Relaxed structures from a DFT study of a vacancy of Ge in Ge (Fd-3m)

They can include metastable forms and reference structures, such as a clean host or a free molecule. Learned potentials proposed many of the starting structures, and made any amorphous part.

A periodic cell (Ge255), relaxed in r2SCAN:
255
Lattice="-11.352 11.352 11.352 11.352 -11.352 11.352 11.352 11.352 -11.352" pbc="T T T"
Ge 12.762 9.94 -9.924
Ge 9.88 12.772 -9.88
Ge 8.509 8.507 -8.509
Ge 14.186 8.516 -8.514
Ge 11.333 11.354 -8.498
Ge 8.431 14.186 -8.431
Ge 12.766 7.097 -7.097
Ge 9.907 9.939 -7.084
Ge 6.946 12.801 -6.946
Ge 14.188 5.677 -5.677
Ge 5.694 8.475 -5.695
Ge 11.338 8.516 -5.674
Ge 8.463 11.349 -5.659
Ge 5.401 14.145 -5.401
Ge 12.772 4.256 -4.257
Ge 18.444 4.256 -4.255
Ge 4.256 7.085 -4.256
Ge 9.924 7.089 -4.259
Ge 12.762 9.93 -4.253
Ge 9.9 12.771 -4.256
Ge 7.043 15.616 -4.267
Ge 7.043 9.926 -4.245
Ge 5.402 11.398 -3.109
Ge 3.11 14.144 -3.11
Ge 8.463 14.193 -2.853
Ge 2.827 2.833 -2.828
Ge 8.522 2.832 -2.832
Ge 14.193 2.84 -2.832
Ge 19.853 2.831 -2.832
Ge 5.672 5.661 -2.84
Ge 11.35 5.673 -2.833
Ge 2.818 8.475 -2.818
Ge 8.493 8.505 -2.839
Ge 14.187 8.512 -2.836
Ge 11.334 11.355 -2.846
Ge 6.947 12.742 -1.565
Ge 1.565 12.799 -1.565
Ge 4.267 9.926 -1.469
Ge 4.246 15.616 -1.469
Ge 1.398 1.418 -1.398
Ge 7.114 1.419 -1.398
Ge 12.781 1.42 -1.407
Ge 18.435 1.417 -1.408
Ge 4.257 4.245 -1.412
Ge 9.94 4.249 -1.41
Ge 15.611 4.258 -1.41
Ge 1.407 7.058 -1.407
Ge 7.093 7.077 -1.419
Ge 12.767 7.092 -1.414
Ge 9.91 9.933 -1.433
Ge 1.419 18.465 -1.419
Ge 8.431 11.355 -0.081
Ge 0.081 14.186 -0.081
Ge 2.832 0.006 0.011
Ge 8.546 0.003 0.034
Ge 14.198 0.003 0.018
Ge 19.85 0.002 0.019
Ge -0.034 2.834 0.034
Ge 5.68 2.832 0.01
Ge 11.366 2.835 0.019
Ge 17.018 2.834 0.018
Ge 2.832 5.655 0.012
Ge 8.517 5.665 0.005
Ge 14.19 5.673 0.014
Ge 0.003 8.506 -0.003
Ge 5.673 8.505 -0.02
Ge 11.34 8.518 -0.006
Ge 2.853 11.348 -0.049
Ge 5.659 14.193 -0.048
Ge 2.838 17.036 -0.019
Ge -0.005 19.876 0.005
Ge 7.105 -1.407 1.436
Ge 12.785 -1.419 1.442
Ge 18.436 -1.413 1.445
Ge 4.256 1.419 1.43
Ge 1.408 4.244 1.435
Ge 7.102 4.249 1.428
Ge 12.78 4.25 1.445
Ge 18.431 4.256 1.443
Ge -1.423 7.093 1.423
Ge 4.253 7.089 1.411
Ge 9.929 7.096 1.417
Ge 1.427 9.939 1.395
Ge 7.078 9.934 1.397
Ge -1.368 12.772 1.368
Ge 4.256 12.771 1.388
Ge 9.88 12.769 1.368
Ge 1.433 15.607 1.398
Ge 7.084 15.603 1.395
Ge -1.417 18.445 1.417
Ge 9.984 1.417 1.472
Ge 15.608 1.419 1.452
Ge 8.524 -2.834 2.846
Ge -0.012 5.671 2.845
Ge 5.678 5.673 2.838
Ge 11.355 5.683 2.843
Ge -2.835 8.524 2.835
Ge 2.837 8.516 2.825
Ge 8.506 8.518 2.828
Ge 0.013 11.354 2.821
Ge 5.666 11.355 2.822
Ge 11.318 11.355 2.806
Ge -2.806 14.186 2.806
Ge 2.846 14.186 2.822
Ge 8.498 14.187 2.821
Ge 0.006 17.023 2.828
Ge 5.674 17.025 2.826
Ge 14.19 -2.847 2.859
Ge 5.68 0.006 2.851
Ge 11.433 0.003 2.921
Ge 17.011 -0.003 2.889
Ge 2.832 2.831 2.851
Ge 8.531 2.835 2.854
Ge 14.205 2.841 2.889
Ge 12.758 7.131 4.247
Ge -1.412 9.94 4.25
Ge 4.258 9.93 4.25
Ge 9.916 9.945 4.247
Ge -4.238 12.77 4.238
Ge 1.429 12.769 4.248
Ge 7.083 12.772 4.247
Ge -1.404 15.596 4.248
Ge -4.247 18.41 4.247
Ge 4.258 -1.419 4.26
Ge 9.955 -1.418 4.273
Ge 15.597 -1.426 4.309
Ge 1.408 1.417 4.269
Ge 7.105 1.42 4.269
Ge -1.443 4.256 4.273
Ge 4.255 4.256 4.26
Ge 9.957 4.251 4.268
Ge 15.619 4.264 4.308
Ge -4.259 7.112 4.259
Ge 1.415 7.097 4.254
Ge 7.098 7.092 4.254
Ge 4.253 15.61 4.25
Ge 12.917 1.39 4.404
Ge 5.678 -2.84 5.676
Ge 11.372 -2.847 5.678
Ge 2.832 -0.003 5.681
Ge 8.53 0.003 5.686
Ge -0.018 2.834 5.686
Ge 5.68 2.84 5.681
Ge 11.4 2.841 5.693
Ge -2.859 5.684 5.678
Ge 2.834 5.677 5.675
Ge 8.526 5.673 5.677
Ge 14.169 5.715 5.657
Ge -5.68 8.529 5.68
Ge -0.002 8.516 5.673
Ge 5.676 8.512 5.674
Ge 11.339 8.534 5.671
Ge 2.841 11.349 5.672
Ge -2.83 11.358 5.672
Ge 8.501 11.358 5.672
Ge -5.668 14.184 5.668
Ge 0.011 14.183 5.673
Ge 5.671 14.192 5.672
Ge -2.828 17.007 5.672
Ge 14.461 0.046 5.949
Ge 4.256 -4.258 7.096
Ge 9.94 -4.263 7.099
Ge 7.102 -1.422 7.094
Ge 12.821 -1.426 7.085
Ge 4.256 1.418 7.096
Ge 9.964 1.419 7.096
Ge 1.41 4.258 7.093
Ge 7.102 4.258 7.099
Ge 12.821 4.264 7.106
Ge -7.096 7.105 7.096
Ge -1.429 7.1 7.099
Ge 4.256 7.094 7.096
Ge 9.94 7.099 7.093
Ge -4.252 9.944 7.095
Ge 1.42 9.933 7.097
Ge 7.092 9.933 7.094
Ge -7.096 12.771 7.096
Ge -1.41 12.77 7.096
Ge 4.256 12.77 7.096
Ge 9.922 12.77 7.096
Ge -4.252 15.597 7.097
Ge 5.676 -5.675 8.518
Ge 11.34 -5.697 8.52
Ge 8.526 -2.836 8.515
Ge 5.68 -0.003 8.511
Ge 11.4 -0.004 8.499
Ge 2.832 2.84 8.511
Ge 8.53 2.834 8.506
Ge -5.657 5.715 8.535
Ge -0.014 5.673 8.514
Ge 5.677 5.677 8.516
Ge 11.371 5.684 8.514
Ge -8.512 8.529 8.512
Ge -2.828 8.534 8.521
Ge 2.836 8.512 8.517
Ge 8.514 8.516 8.518
Ge 5.671 11.349 8.52
Ge -5.668 11.357 8.525
Ge 0.011 11.358 8.52
Ge 11.341 11.358 8.52
Ge 9.916 -7.108 9.944
Ge 7.098 -4.256 9.937
Ge 4.255 -1.419 9.932
Ge 9.957 -1.413 9.924
Ge 1.407 1.42 9.923
Ge 7.104 1.417 9.923
Ge -1.445 4.25 9.924
Ge 4.257 4.256 9.932
Ge 9.954 4.255 9.919
Ge -4.247 7.132 9.946
Ge 1.414 7.092 9.937
Ge 7.097 7.096 9.938
Ge -7.097 9.944 9.94
Ge -1.404 9.945 9.945
Ge 4.253 9.93 9.942
Ge 9.924 9.94 9.942
Ge 2.832 0.006 11.341
Ge 8.53 0.001 11.339
Ge -0.019 2.835 11.338
Ge 5.679 2.831 11.341
Ge -2.843 5.683 11.349
Ge 8.524 5.671 11.346
Ge 8.506 -5.681 11.364
Ge 5.679 -2.836 11.354
Ge 2.833 5.673 11.353
Ge -5.672 8.534 11.365
Ge 0.006 8.518 11.364
Ge 5.674 8.516 11.366
Ge 4.253 -4.252 12.781
Ge 1.407 -1.407 12.756
Ge 7.102 -1.412 12.764
Ge 4.256 1.418 12.762
Ge 1.41 4.249 12.763
Ge 7.104 4.244 12.756
Ge -7.093 7.1 12.764
Ge -1.417 7.096 12.775
Ge 4.259 7.089 12.78
Ge 5.673 -5.668 14.211
Ge 2.831 -2.818 14.18
Ge 5.68 0.006 14.182
Ge 2.832 2.831 14.181
Ge -0.005 5.665 14.187
Ge 5.68 5.655 14.18
Ge 4.257 -1.408 15.604
Ge 1.398 1.419 15.59
Ge -1.428 4.249 15.602
Ge 4.255 4.245 15.604
Ge -4.255 7.092 15.606
Ge 1.419 7.077 15.611
Ge 2.827 0.005 17.02
Ge -0.01 2.832 17.024
Ge -2.838 5.673 17.026
Ge 2.84 5.661 17.032
Ge 1.412 -1.408 18.449
Ge 1.412 4.245 18.447

A periodic cell (Ge255, net moment 2 μB), relaxed in r2SCAN:
255
Lattice="-11.352 11.352 11.352 11.352 -11.352 11.352 11.352 11.352 -11.352" pbc="T T T"
Ge 8.515 8.52 -8.517
Ge 7.096 7.097 -7.096
Ge 12.771 7.098 -7.096
Ge 9.935 9.951 -7.115
Ge 8.516 5.678 -5.679
Ge 14.189 5.676 -5.675
Ge 5.677 8.516 -5.678
Ge 11.351 8.524 -5.687
Ge 8.515 11.355 -5.685
Ge 7.097 4.258 -4.259
Ge 12.77 4.257 -4.256
Ge 4.258 7.096 -4.258
Ge 9.933 7.1 -4.263
Ge 7.096 9.935 -4.26
Ge 4.26 12.77 -4.262
Ge 2.793 2.819 -2.788
Ge 8.512 2.837 -2.837
Ge 14.19 2.838 -2.837
Ge 5.682 5.679 -2.842
Ge 11.352 5.679 -2.841
Ge 2.838 8.514 -2.84
Ge 8.516 8.517 -2.841
Ge 5.677 11.353 -2.84
Ge 2.84 14.191 -2.839
Ge 7.092 1.422 -1.415
Ge 18.469 1.422 -1.413
Ge 4.255 4.26 -1.435
Ge 9.933 4.258 -1.42
Ge 15.613 4.253 -1.414
Ge 7.098 7.096 -1.421
Ge 12.77 7.095 -1.418
Ge 4.255 9.933 -1.421
Ge 9.934 9.935 -1.42
Ge 1.419 12.77 -1.419
Ge 7.095 12.772 -1.42
Ge 4.256 15.609 -1.418
Ge 1.414 18.454 -1.412
Ge 1.288 1.624 -1.202
Ge 2.797 0.041 -0.017
Ge 8.513 0 0
Ge 14.189 -0.001 0.001
Ge 19.912 0.053 0.031
Ge 5.662 2.836 -0.001
Ge 11.351 2.837 0
Ge 17.039 2.839 0.003
Ge 2.792 5.626 -0.011
Ge 8.514 5.676 0.002
Ge 14.19 5.676 0
Ge 5.661 8.498 -0.006
Ge 11.352 8.516 0
Ge 8.508 11.347 -0.002
Ge 2.837 11.35 0.002
Ge -0.002 14.19 0
Ge 5.676 14.19 0
Ge 2.837 17.03 0
Ge 0.001 19.882 0.004
Ge 1.283 4.085 1.227
Ge -1.247 1.596 1.256
Ge 1.422 -1.399 1.426
Ge 7.097 -1.422 1.421
Ge 12.77 -1.42 1.42
Ge 18.466 -1.397 1.419
Ge 4.254 1.402 1.421
Ge 9.933 1.416 1.421
Ge 15.613 1.422 1.416
Ge 7.093 4.25 1.413
Ge 12.772 4.26 1.423
Ge 4.233 7.069 1.416
Ge 9.934 7.097 1.421
Ge 1.411 9.928 1.412
Ge 7.086 9.924 1.422
Ge -1.423 12.77 1.421
Ge 4.257 12.772 1.42
Ge 9.929 12.768 1.423
Ge 1.42 15.611 1.421
Ge -1.416 18.454 1.416
Ge 2.835 -2.835 2.836
Ge 8.516 -2.842 2.842
Ge 14.189 -2.839 2.84
Ge -0.033 0.045 2.786
Ge 5.681 -0.005 2.841
Ge 11.352 -0.004 2.842
Ge 17.029 0.002 2.836
Ge 2.782 2.829 2.775
Ge 8.513 2.838 2.838
Ge 14.19 2.837 2.838
Ge -0.006 5.598 2.758
Ge 5.667 5.667 2.829
Ge 11.351 5.684 2.847
Ge 17.028 5.673 2.836
Ge 2.828 8.502 2.827
Ge 8.512 8.514 2.84
Ge 0 11.35 2.837
Ge 5.675 11.35 2.84
Ge -2.842 14.191 2.842
Ge 2.842 14.19 2.843
Ge -0.001 17.031 2.836
Ge 1.413 1.406 4.238
Ge 18.461 1.421 4.238
Ge -1.431 4.247 4.235
Ge 4.227 4.253 4.224
Ge 1.414 7.053 4.214
Ge 7.097 -4.26 4.262
Ge 12.771 -4.26 4.263
Ge 4.258 -1.421 4.257
Ge 9.933 -1.426 4.264
Ge 15.608 -1.418 4.256
Ge 7.097 1.416 4.258
Ge 12.77 1.42 4.257
Ge 9.934 4.258 4.259
Ge 15.609 4.258 4.257
Ge 7.092 7.094 4.256
Ge 12.772 7.11 4.273
Ge -1.422 9.93 4.254
Ge 4.254 9.928 4.255
Ge 9.933 9.939 4.267
Ge -4.264 12.77 4.263
Ge 1.418 12.771 4.256
Ge 7.099 12.772 4.267
Ge -1.418 15.61 4.255
Ge 4.265 15.611 4.267
Ge -0.007 8.488 5.65
Ge 8.517 -5.681 5.686
Ge 14.186 -5.679 5.683
Ge 5.677 -2.841 5.679
Ge 11.351 -2.849 5.688
Ge 2.835 -0.001 5.671
Ge 8.516 -0.003 5.68
Ge 14.189 0 5.675
Ge -0.002 2.835 5.657
Ge 5.657 2.831 5.656
Ge 11.352 2.838 5.678
Ge 17.035 2.838 5.666
Ge -2.838 5.672 5.669
Ge 2.827 5.664 5.662
Ge 8.511 5.676 5.676
Ge 14.188 5.678 5.68
Ge -5.68 8.516 5.679
Ge 5.673 8.511 5.674
Ge 11.35 8.538 5.702
Ge 2.836 11.349 5.673
Ge -2.84 11.352 5.678
Ge 8.519 11.359 5.691
Ge -5.687 14.192 5.689
Ge -0.001 14.19 5.676
Ge 5.69 14.19 5.694
Ge 7.122 -7.096 7.128
Ge 12.773 -7.09 7.12
Ge 4.257 -4.258 7.097
Ge 9.935 -4.276 7.116
Ge 1.418 -1.419 7.091
Ge 7.096 -1.422 7.098
Ge 12.77 -1.42 7.095
Ge -1.418 1.422 7.087
Ge 4.253 1.417 7.092
Ge 9.934 1.418 7.097
Ge 1.411 4.249 7.089
Ge -4.258 4.256 7.091
Ge 7.083 4.258 7.084
Ge 12.769 4.258 7.097
Ge -7.098 7.099 7.098
Ge -1.422 7.089 7.09
Ge 4.253 7.092 7.09
Ge 9.932 7.102 7.101
Ge -4.259 9.934 7.097
Ge 1.419 9.917 7.08
Ge 7.097 9.937 7.101
Ge -7.113 12.775 7.117
Ge -1.419 12.771 7.095
Ge 4.26 12.77 7.099
Ge 5.678 -5.679 8.519
Ge 2.837 -2.838 8.514
Ge 8.515 -2.846 8.518
Ge -0.001 0.002 8.51
Ge 5.675 -0.002 8.514
Ge 11.351 -0.003 8.517
Ge -2.837 2.837 8.51
Ge 2.836 2.839 8.512
Ge 8.506 2.835 8.508
Ge -5.677 5.677 8.514
Ge 0 5.674 8.511
Ge 5.673 5.675 8.511
Ge 11.352 5.678 8.517
Ge -8.519 8.523 8.522
Ge -2.84 8.514 8.513
Ge 2.835 8.51 8.511
Ge 8.518 8.524 8.521
Ge -0.003 11.342 8.505
Ge -5.683 11.355 8.519
Ge 5.681 11.357 8.52
Ge 8.572 -8.486 8.583
Ge 11.322 -5.726 8.564
Ge 7.106 -4.272 9.936
Ge 12.77 -4.269 9.919
Ge 4.259 -1.423 9.933
Ge 9.934 -1.425 9.937
Ge 1.419 1.418 9.932
Ge 7.093 1.418 9.934
Ge -1.422 4.257 9.932
Ge 4.256 4.257 9.934
Ge 9.928 4.259 9.93
Ge -4.262 7.099 9.933
Ge 1.417 7.093 9.933
Ge 7.097 7.101 9.934
Ge -7.11 9.95 9.937
Ge -1.419 9.931 9.933
Ge 4.26 9.935 9.933
Ge 9.934 9.962 9.944
Ge 1.42 12.766 9.929
Ge 10.113 -7.243 10.13
Ge 8.548 -5.72 11.325
Ge 11.35 -2.856 11.349
Ge 5.681 -2.846 11.353
Ge 2.839 -0.001 11.353
Ge 8.513 -0.003 11.352
Ge -0.003 2.837 11.352
Ge 5.675 2.838 11.353
Ge -2.841 5.678 11.354
Ge 2.839 5.678 11.352
Ge 8.513 5.678 11.354
Ge -5.685 8.523 11.355
Ge -0.001 8.512 11.353
Ge 5.685 8.525 11.353
Ge 7.111 -7.092 12.775
Ge 4.257 -4.257 12.773
Ge 9.919 -4.273 12.764
Ge 1.417 -1.417 12.773
Ge 7.093 -1.421 12.772
Ge 4.255 1.42 12.773
Ge -4.257 4.256 12.773
Ge 1.418 4.257 12.775
Ge 7.094 4.258 12.772
Ge -7.097 7.097 12.773
Ge -1.418 7.092 12.773
Ge 4.261 7.1 12.774
Ge 8.552 -8.545 14.138
Ge 2.836 -2.835 14.194
Ge 8.512 -2.841 14.189
Ge 0 0.002 14.194
Ge 5.673 0.001 14.193
Ge -2.838 2.839 14.194
Ge 2.836 2.837 14.194
Ge -5.675 5.676 14.193
Ge -0.001 5.673 14.195
Ge 5.675 5.676 14.192
Ge 7.093 -4.258 15.608
Ge 4.253 -1.416 15.615
Ge 1.413 1.424 15.619
Ge -1.416 4.253 15.619
Ge 4.254 4.258 15.614
Ge 2.832 0.007 17.04
Ge 0.002 2.841 17.048
Ge 1.416 -1.376 18.493
Ge -1.415 1.43 18.482
Ge 0.021 0.082 19.953

A periodic cell (Ge255, charge -1, net moment 1 μB), relaxed in r2SCAN:
255
Lattice="-11.352 11.352 11.352 11.352 -11.352 11.352 11.352 11.352 -11.352" pbc="T T T"
Ge 9.92 12.77 -9.921
Ge 8.511 8.514 -8.512
Ge 11.346 11.349 -8.511
Ge 8.49 14.184 -8.491
Ge 7.089 7.101 -7.089
Ge 9.922 9.937 -7.088
Ge 7.042 12.791 -7.044
Ge 8.511 5.679 -5.677
Ge 5.676 8.538 -5.676
Ge 11.345 8.514 -5.677
Ge 8.485 11.347 -5.672
Ge 7.092 4.26 -4.255
Ge 12.766 4.26 -4.256
Ge 4.255 7.115 -4.255
Ge 9.915 7.109 -4.255
Ge 12.765 9.934 -4.255
Ge 9.91 12.771 -4.257
Ge 7.047 15.563 -4.277
Ge 4.256 18.426 -4.257
Ge 7.024 9.995 -4.225
Ge 5.451 11.549 -3.041
Ge 3.041 13.983 -3.039
Ge 2.836 2.839 -2.836
Ge 8.512 2.839 -2.837
Ge 14.187 2.839 -2.835
Ge 19.864 2.836 -2.836
Ge 5.67 5.684 -2.842
Ge 11.342 5.683 -2.838
Ge 17.026 5.675 -2.836
Ge 2.833 8.537 -2.833
Ge 8.482 8.542 -2.846
Ge 14.187 8.514 -2.838
Ge 11.34 11.356 -2.842
Ge 8.485 14.187 -2.834
Ge 5.675 17.005 -2.833
Ge 2.842 19.856 -2.842
Ge 4.285 9.988 -1.476
Ge 7.022 12.738 -1.486
Ge 1.482 12.796 -1.481
Ge 4.229 15.544 -1.48
Ge 1.415 1.417 -1.416
Ge 7.098 1.418 -1.414
Ge 12.772 1.417 -1.413
Ge 18.444 1.419 -1.414
Ge 4.257 4.26 -1.419
Ge 9.931 4.258 -1.417
Ge 15.608 4.255 -1.414
Ge 1.422 7.1 -1.422
Ge 7.089 7.105 -1.422
Ge 12.767 7.095 -1.418
Ge 9.918 9.937 -1.423
Ge 1.423 18.434 -1.423
Ge 2.837 -0.002 0.001
Ge 8.522 0 0.01
Ge 14.194 0.004 0.011
Ge 19.863 -0.003 0.005
Ge -0.007 2.837 0.007
Ge 5.675 2.838 0.001
Ge 11.352 2.839 0.006
Ge 17.022 2.832 0.009
Ge 2.835 5.679 0
Ge 8.509 5.68 -0.002
Ge 14.186 5.674 0.005
Ge 0 8.514 0
Ge 5.665 8.537 -0.024
Ge 11.344 8.517 -0.003
Ge 2.835 11.346 -0.025
Ge 8.48 11.36 -0.031
Ge 0.029 14.179 -0.028
Ge 5.677 14.19 -0.025
Ge 2.846 16.998 -0.028
Ge 0.002 19.86 -0.003
Ge 7.096 -1.421 1.422
Ge 12.775 -1.415 1.433
Ge 18.44 -1.415 1.428
Ge 4.256 1.418 1.42
Ge 9.949 1.417 1.437
Ge 15.608 1.419 1.441
Ge 1.417 4.256 1.421
Ge 7.095 4.257 1.42
Ge 12.774 4.251 1.428
Ge 18.442 4.253 1.428
Ge -1.421 7.093 1.421
Ge 4.257 7.106 1.407
Ge 9.931 7.095 1.419
Ge 15.607 7.086 1.428
Ge 1.422 9.936 1.412
Ge 7.089 9.936 1.408
Ge 12.767 9.932 1.418
Ge -1.405 12.771 1.405
Ge 4.255 12.769 1.397
Ge 9.914 12.769 1.403
Ge 1.423 15.603 1.408
Ge 7.089 15.603 1.412
Ge -1.419 18.445 1.419
Ge 4.255 18.431 1.405
Ge 1.417 21.282 1.419
Ge 8.519 -2.835 2.843
Ge 5.677 0 2.84
Ge 2.836 2.836 2.84
Ge 8.518 2.839 2.841
Ge -0.005 5.673 2.841
Ge 5.675 5.681 2.833
Ge 11.351 5.674 2.84
Ge -2.841 8.51 2.841
Ge 2.835 8.514 2.834
Ge 8.509 8.516 2.833
Ge 14.186 8.51 2.84
Ge 0.001 11.349 2.834
Ge 5.67 11.356 2.829
Ge 11.341 11.352 2.83
Ge -2.831 14.189 2.83
Ge 2.842 14.184 2.829
Ge 8.511 14.19 2.834
Ge 0.002 17.023 2.833
Ge 5.677 17.025 2.834
Ge 2.837 19.857 2.831
Ge 14.198 -2.81 2.869
Ge 11.383 0.009 2.871
Ge 17.025 -0.005 2.865
Ge 14.185 2.836 2.864
Ge 17.022 5.658 2.857
Ge 7.096 -4.257 4.257
Ge 12.774 -4.247 4.263
Ge 4.256 -1.424 4.254
Ge 9.944 -1.416 4.263
Ge 15.579 -1.358 4.325
Ge 1.414 1.419 4.259
Ge 7.099 1.417 4.26
Ge 12.838 1.388 4.328
Ge 15.628 4.214 4.301
Ge -1.429 4.252 4.262
Ge 4.256 4.259 4.255
Ge 9.941 4.251 4.263
Ge -4.262 7.087 4.261
Ge 1.417 7.093 4.257
Ge 7.095 7.094 4.256
Ge 12.773 7.088 4.262
Ge -1.42 9.932 4.257
Ge 4.257 9.933 4.253
Ge 9.93 9.931 4.256
Ge -4.254 12.77 4.254
Ge 1.42 12.771 4.253
Ge 7.092 12.769 4.253
Ge -1.419 15.609 4.256
Ge 4.254 15.606 4.253
Ge 1.416 18.445 4.256
Ge 8.52 -5.67 5.677
Ge 14.194 -5.667 5.682
Ge 5.676 -2.838 5.677
Ge 11.378 -2.813 5.687
Ge 2.834 -0.003 5.675
Ge 8.524 0.004 5.682
Ge -0.01 2.832 5.682
Ge 5.677 2.838 5.676
Ge 11.378 2.838 5.675
Ge -2.859 5.656 5.682
Ge 2.836 5.674 5.678
Ge 8.518 5.673 5.675
Ge 14.184 5.653 5.676
Ge -5.682 8.506 5.681
Ge -0.006 8.508 5.677
Ge 5.675 8.513 5.675
Ge 11.351 8.51 5.675
Ge -2.84 11.35 5.677
Ge 2.836 11.35 5.674
Ge 8.512 11.352 5.675
Ge -5.675 14.191 5.675
Ge 0 14.189 5.675
Ge 5.676 14.191 5.674
Ge 2.837 17.026 5.675
Ge 16.871 2.696 5.827
Ge 14.395 0.198 5.894
Ge 7.097 -7.093 7.096
Ge 12.771 -7.092 7.095
Ge 4.256 -4.258 7.095
Ge 9.946 -4.245 7.095
Ge 7.099 -1.418 7.094
Ge 12.831 -1.362 7.068
Ge 4.256 1.418 7.096
Ge 9.955 1.417 7.097
Ge 12.834 4.191 7.123
Ge 1.414 4.255 7.095
Ge 7.099 4.254 7.097
Ge -1.43 7.085 7.096
Ge 4.256 7.094 7.096
Ge 9.947 7.079 7.096
Ge -4.259 9.929 7.095
Ge 1.416 9.93 7.097
Ge 7.098 9.928 7.095
Ge 12.771 9.928 7.096
Ge -7.096 12.77 7.095
Ge -1.42 12.77 7.096
Ge 4.256 12.77 7.096
Ge 9.932 12.77 7.095
Ge 11.352 -5.673 8.517
Ge 8.518 -2.837 8.516
Ge 5.677 -0.002 8.515
Ge 11.378 -0.005 8.517
Ge 2.834 2.839 8.517
Ge 8.523 2.832 8.51
Ge 11.381 5.646 8.506
Ge -0.006 5.673 8.517
Ge 5.677 5.674 8.515
Ge -2.84 8.51 8.517
Ge 2.837 8.514 8.517
Ge 8.521 8.505 8.514
Ge -5.675 11.349 8.517
Ge 5.676 11.349 8.517
Ge 11.351 11.35 8.514
Ge 0 11.352 8.517
Ge 9.931 -7.096 9.935
Ge 7.095 -4.258 9.934
Ge 4.255 -1.421 9.935
Ge 9.94 -1.415 9.929
Ge 1.413 1.417 9.932
Ge 7.098 1.419 9.932
Ge -1.43 4.25 9.929
Ge 4.256 4.26 9.938
Ge 9.944 4.251 9.929
Ge -4.263 7.088 9.93
Ge 1.417 7.095 9.936
Ge 7.096 7.093 9.935
Ge -7.097 9.928 9.933
Ge -1.419 9.932 9.937
Ge 4.255 9.933 9.939
Ge 9.933 9.93 9.935
Ge 8.519 5.671 11.349
Ge 8.51 -5.679 11.356
Ge 5.675 -2.843 11.357
Ge 2.835 0 11.351
Ge 8.518 -0.002 11.351
Ge -0.007 2.838 11.351
Ge 5.676 2.837 11.352
Ge -2.841 5.674 11.352
Ge 2.837 5.683 11.361
Ge -5.675 8.509 11.352
Ge 0.003 8.517 11.359
Ge 5.676 8.514 11.358
Ge 7.095 -1.42 12.772
Ge 4.255 1.419 12.771
Ge 1.416 4.258 12.772
Ge 7.096 4.257 12.771
Ge -1.419 7.095 12.773
Ge 4.255 7.109 12.787
Ge 5.674 -0.001 14.191
Ge 2.837 2.839 14.191
Ge 0.002 5.68 14.194
Ge 5.677 5.679 14.192
Ge 4.256 -1.423 15.611
Ge 1.413 1.418 15.605
Ge -1.42 4.257 15.608
Ge 4.254 4.26 15.611
Ge 2.835 -0.003 17.027
Ge -0.001 2.838 17.029
